Relaxed structures: P63/mmc Nb2AlC(10-10) on P-1 Fe3Al2Si3(001)

2 cells of Nb2AlC(10-10) on 3 of Fe3Al2Si3(001), with [1-210] along [010]; the film is strained by +1.9% and −4.4% in the plane and +1.5% along its normal. The learned potential PET-MAD placed the film on the substrate, for up to three pairs of terminations. DFT then relaxed up to 6 Å on each side of the interface, with the rest of the substrate held and the rest of the film rigid, and the same atoms of each slab alone.

The interface (68 Al, 20 C, 72 Fe, 40 Nb and 72 Si atoms), relaxed in r2SCAN+rVV10:
272
Lattice="-1.1557 6.1499 0 -13.667 0 0 0 0 56" pbc="T T F"
Al -13.064 2.809 7.546
Al -8.509 2.809 7.546
Al -3.953 2.809 7.546
Fe -10.792 2.778 8.033
Fe -6.236 2.778 8.033
Fe -1.68 2.778 8.033
Si -14.317 4.795 8.366
Si -9.761 4.795 8.366
Si -5.205 4.795 8.366
Fe -11.956 4.819 9.106
Fe -7.4 4.819 9.106
Fe -2.844 4.819 9.106
Al -9.876 1.001 9.236
Al -5.32 1.001 9.236
Al -0.765 1.001 9.236
Si -12.041 2.632 9.902
Si -7.486 2.632 9.902
Si -2.93 2.632 9.902
Fe -9.782 3.541 10.386
Fe -5.227 3.541 10.386
Fe -0.671 3.541 10.386
Si -13.19 5.757 10.643
Si -8.634 5.757 10.643
Si -4.078 5.757 10.643
Si -10.912 5.315 11.145
Si -6.356 5.315 11.145
Si -1.801 5.315 11.145
Fe -13.126 1.337 11.503
Fe -8.571 1.337 11.503
Fe -4.015 1.337 11.503
Si -10.812 2.232 11.984
Si -6.257 2.232 11.984
Si -1.701 2.232 11.984
Al -13.164 3.814 12.455
Al -8.609 3.814 12.455
Al -4.053 3.814 12.455
Fe -10.959 0.074 12.732
Fe -6.403 0.074 12.732
Fe -1.847 0.074 12.732
Si -13.173 0.279 13.544
Si -8.617 0.279 13.544
Si -4.062 0.279 13.544
Fe -11.964 2.206 13.925
Fe -7.409 2.206 13.925
Fe -2.853 2.206 13.925
Al -11.094 4.413 13.976
Al -6.538 4.413 13.976
Al -1.982 4.413 13.976
Al -9.683 2.453 14.648
Al -5.127 2.453 14.648
Al -0.571 2.453 14.648
Fe -13.368 4.66 14.699
Fe -8.812 4.66 14.699
Fe -4.256 4.66 14.699
Si -11.003 0.438 15.08
Si -6.448 0.438 15.08
Si -1.892 0.438 15.08
Fe -13.223 0.635 15.892
Fe -8.667 0.635 15.892
Fe -4.112 0.635 15.892
Al -12.156 3.068 16.163
Al -7.6 3.068 16.163
Al -3.044 3.068 16.163
Si -14.497 4.636 16.676
Si -9.941 4.636 16.676
Si -5.385 4.636 16.676
Fe -12.204 5.513 17.127
Fe -7.649 5.513 17.127
Fe -3.093 5.513 17.127
Si -9.888 1.515 17.492
Si -5.332 1.515 17.492
Si -0.777 1.515 17.492
Si -12.163 1.132 17.93
Si -7.607 1.132 17.93
Si -3.051 1.132 17.93
Fe -11.002 3.284 18.294
Fe -6.447 3.284 18.294
Fe -1.891 3.284 18.294
Si -13.266 4.161 18.745
Si -8.71 4.161 18.745
Si -4.154 4.161 18.745
Al -11.051 5.729 19.259
Al -6.495 5.729 19.259
Al -1.939 5.729 19.259
Fe -13.384 2.012 19.529
Fe -8.828 2.012 19.529
Fe -4.272 2.012 19.529
Si -11.047 2.209 20.341
Si -6.492 2.209 20.341
Si -1.936 2.209 20.341
Fe -14.395 4.137 20.723
Fe -9.839 4.137 20.723
Fe -5.283 4.137 20.723
Al -12.368 0.194 20.774
Al -7.812 0.194 20.774
Al -3.257 0.194 20.774
Al -12.113 4.384 21.445
Al -7.557 4.384 21.445
Al -3.001 4.384 21.445
Fe -10.086 0.441 21.496
Fe -5.531 0.441 21.496
Fe -0.975 0.441 21.496
Si -13.433 2.368 21.878
Si -8.878 2.368 21.878
Si -4.322 2.368 21.878
Fe -11.097 2.566 22.689
Fe -6.542 2.566 22.689
Fe -1.986 2.566 22.689
Al -14.586 4.999 22.96
Al -10.03 4.999 22.96
Al -5.475 4.999 22.96
Si -11.215 0.416 23.474
Si -6.66 0.416 23.474
Si -2.104 0.416 23.474
Fe -13.479 1.294 23.925
Fe -8.923 1.294 23.925
Fe -4.367 1.294 23.925
Si -12.318 3.446 24.289
Si -7.762 3.446 24.289
Si -3.207 3.446 24.289
Si -10.037 3.062 24.727
Si -5.482 3.062 24.727
Si -0.926 3.062 24.727
Fe -13.432 5.214 25.092
Fe -8.877 5.214 25.092
Fe -4.321 5.214 25.092
Si -11.14 6.092 25.543
Si -6.584 6.092 25.543
Si -2.029 6.092 25.543
Al -12.325 1.509 26.056
Al -7.769 1.509 26.056
Al -3.214 1.509 26.056
Fe -11.258 3.942 26.327
Fe -6.702 3.942 26.327
Fe -2.147 3.942 26.327
Si -13.477 4.14 27.139
Si -8.922 4.14 27.139
Si -4.366 4.14 27.139
Fe -12.269 6.067 27.52
Fe -7.713 6.067 27.52
Fe -3.158 6.067 27.52
Al -10.243 2.124 27.571
Al -5.687 2.124 27.571
Al -1.131 2.124 27.571
Al -13.387 0.165 28.242
Al -8.832 0.165 28.242
Al -4.276 0.165 28.242
Fe -12.516 2.371 28.294
Fe -7.961 2.371 28.294
Fe -3.405 2.371 28.294
Si -11.308 4.299 28.675
Si -6.752 4.299 28.675
Si -2.196 4.299 28.675
Fe -13.532 4.48 29.469
Fe -8.954 4.505 29.51
Fe -4.446 4.483 29.478
Al -2.21 0.768 29.725
Al -11.263 0.88 29.697
Al -6.754 0.762 29.791
Si -13.672 2.346 30.242
Si -4.551 2.343 30.296
Si -9.004 2.38 30.312
Fe -2.298 3.198 30.717
Fe -6.791 3.21 30.782
Fe -11.345 3.275 30.77
Si -5.664 5.346 31.116
Si -1.112 5.263 31.108
Si -10.131 5.337 31.167
Si -12.461 5.155 31.343
Si -3.413 5.004 31.465
Si -7.885 4.955 31.587
Fe -1.047 0.966 31.759
Fe -10.084 1.052 31.801
Fe -5.591 0.998 31.943
Si -12.375 1.783 32.217
Si -3.419 1.845 32.411
Si -7.794 1.874 32.505
Al -1.526 3.368 33.023
Al -10.094 3.379 33.077
Fe -13.658 5.909 33.064
Fe -4.643 5.877 33.113
Al -5.535 3.579 33.156
Fe -9.016 5.825 33.208
Al -12.712 3.821 33.5
Si -2.283 5.812 33.565
Si -11.237 5.945 33.558
Si -6.744 5.981 34.031
Fe -13.764 1.751 34.079
Fe -9.196 1.634 34.548
Fe -4.599 1.847 34.453
Al -8.391 4.162 35.002
Nb -3.277 4.191 35.247
Nb -2.35 1.097 35.336
Al -6.954 1.677 35.365
Nb -11.689 2.248 35.433
Al -14.284 3.422 35.632
Al -14.693 6.071 35.594
Nb -12.195 5.29 35.673
C -3.932 2.36 36.215
C -10.101 1.011 36.282
C -4.504 5.473 36.289
C -10.712 4.029 36.369
Nb -4.773 0.6 37.108
Nb -5.39 3.671 37.109
Nb -9.25 2.748 37.196
Nb -9.806 5.836 37.162
Al -13.859 1.661 37.578
Al -14.408 4.784 37.856
Nb -2.653 2.69 37.998
Nb -11.387 0.701 38.114
Nb -11.973 3.734 38.14
Nb -3.222 5.75 38.064
Al -7.586 4.763 38.237
Al -6.998 1.667 38.26
C -3.511 0.898 38.947
C -4.12 3.953 38.94
C -10.497 2.471 39.011
C -11.063 5.553 38.994
Nb -4.918 2.186 39.915
Nb -9.664 4.254 39.947
Nb -5.502 5.266 39.926
Al -13.569 0.186 40.034
Nb -9.082 1.172 39.95
Al -14.142 3.164 40.025
Al -6.725 0.141 40.825
Nb -2.27 1.181 40.809
Nb -11.755 2.175 40.812
Al -7.303 3.216 40.825
Nb -2.848 4.256 40.809
Nb -12.332 5.25 40.812
C -10.287 0.908 41.721
C -3.742 2.448 41.72
C -10.865 3.983 41.721
C -4.32 5.523 41.72
Nb -4.633 0.638 42.632
Al -13.849 1.683 42.619
Nb -9.393 2.715 42.628
Nb -5.211 3.713 42.632
Al -14.427 4.758 42.619
Nb -9.971 5.79 42.628
Nb -11.467 0.665 43.496
Nb -2.559 2.694 43.492
Nb -12.045 3.74 43.496
Nb -3.137 5.769 43.492
Al -7.015 1.676 43.605
Al -7.593 4.751 43.605
C -3.409 0.908 44.423
C -10.62 2.45 44.423
C -3.987 3.983 44.423
C -11.198 5.525 44.423
Al -13.561 0.14 45.181
Al -14.139 3.215 45.181
Nb -9.159 1.17 45.352
Nb -4.868 2.185 45.353
Nb -9.736 4.245 45.352
Nb -5.446 5.26 45.353
Al -6.727 0.139 46.197
Nb -2.21 1.148 46.204
Nb -11.815 2.211 46.208
Al -7.305 3.214 46.197
Nb -2.787 4.223 46.204
Nb -12.393 5.286 46.208
C -10.504 0.895 47.256
C -3.522 2.464 47.252
C -11.081 3.97 47.256
C -4.099 5.539 47.252
Nb -4.515 0.65 47.866
Nb -9.515 2.707 47.874
Nb -5.093 3.725 47.866
Nb -10.093 5.782 47.874
Al -7.014 1.682 48.525
Al -7.591 4.757 48.525

The strained slab of P63/mmc Nb2AlC(10-10) alone (20 Al, 20 C and 40 Nb atoms), relaxed in r2SCAN+rVV10:
80
Lattice="-1.1557 6.1499 0 -13.667 0 0 0 0 26.88" pbc="T T F"
Al -13.56 0.178 6.372
Al -14.138 3.253 6.371
Nb -2.284 1.227 7.281
Nb -11.746 2.203 7.281
Nb -2.862 4.302 7.281
Nb -12.324 5.278 7.281
C -10.156 0.945 7.898
C -3.875 2.485 7.898
C -10.734 4.02 7.898
C -4.452 5.56 7.898
Nb -4.651 0.718 8.909
Nb -9.379 2.713 8.91
Nb -5.229 3.792 8.909
Nb -9.957 5.788 8.91
Al -13.849 1.715 8.986
Al -14.427 4.79 8.985
Nb -11.421 0.688 9.832
Nb -2.609 2.742 9.833
Nb -11.999 3.763 9.832
Nb -3.187 5.817 9.833
Al -7.015 1.715 9.858
Al -7.593 4.79 9.858
C -3.505 0.946 10.729
C -10.526 2.484 10.73
C -4.083 4.021 10.729
C -11.104 5.559 10.73
Al -13.559 0.178 11.584
Al -14.137 3.253 11.584
Nb -9.089 1.196 11.656
Nb -4.941 2.234 11.656
Nb -9.667 4.271 11.656
Nb -5.519 5.309 11.656
Al -6.727 0.178 12.544
Nb -2.272 1.219 12.528
Nb -11.756 2.212 12.53
Al -7.305 3.253 12.544
Nb -2.85 4.293 12.528
Nb -12.334 5.287 12.53
C -10.289 0.945 13.44
C -3.744 2.485 13.439
C -10.867 4.02 13.44
C -4.322 5.56 13.439
Al -13.851 1.72 14.338
Nb -9.395 2.753 14.347
Al -14.429 4.795 14.338
Nb -9.973 5.828 14.347
Nb -4.635 0.676 14.351
Nb -5.213 3.751 14.351
Nb -11.469 0.703 15.215
Nb -2.561 2.731 15.211
Nb -12.047 3.778 15.215
Nb -3.139 5.806 15.211
Al -7.017 1.713 15.324
Al -7.595 4.788 15.324
C -3.411 0.945 16.142
C -10.622 2.487 16.142
C -3.989 4.02 16.142
C -11.2 5.562 16.142
Al -13.563 0.177 16.9
Al -14.141 3.252 16.9
Nb -9.161 1.208 17.071
Nb -4.87 2.222 17.072
Nb -9.738 4.283 17.071
Nb -5.448 5.297 17.072
Al -6.729 0.176 17.916
Nb -2.211 1.185 17.923
Nb -11.817 2.248 17.927
Al -7.307 3.252 17.916
Nb -2.789 4.26 17.923
Nb -12.395 5.323 17.927
C -10.506 0.932 18.975
C -3.524 2.502 18.971
C -11.083 4.008 18.975
C -4.101 5.577 18.971
Nb -4.517 0.687 19.585
Nb -9.517 2.744 19.593
Nb -5.095 3.762 19.585
Nb -10.095 5.819 19.593
Al -7.016 1.72 20.243
Al -7.593 4.795 20.243
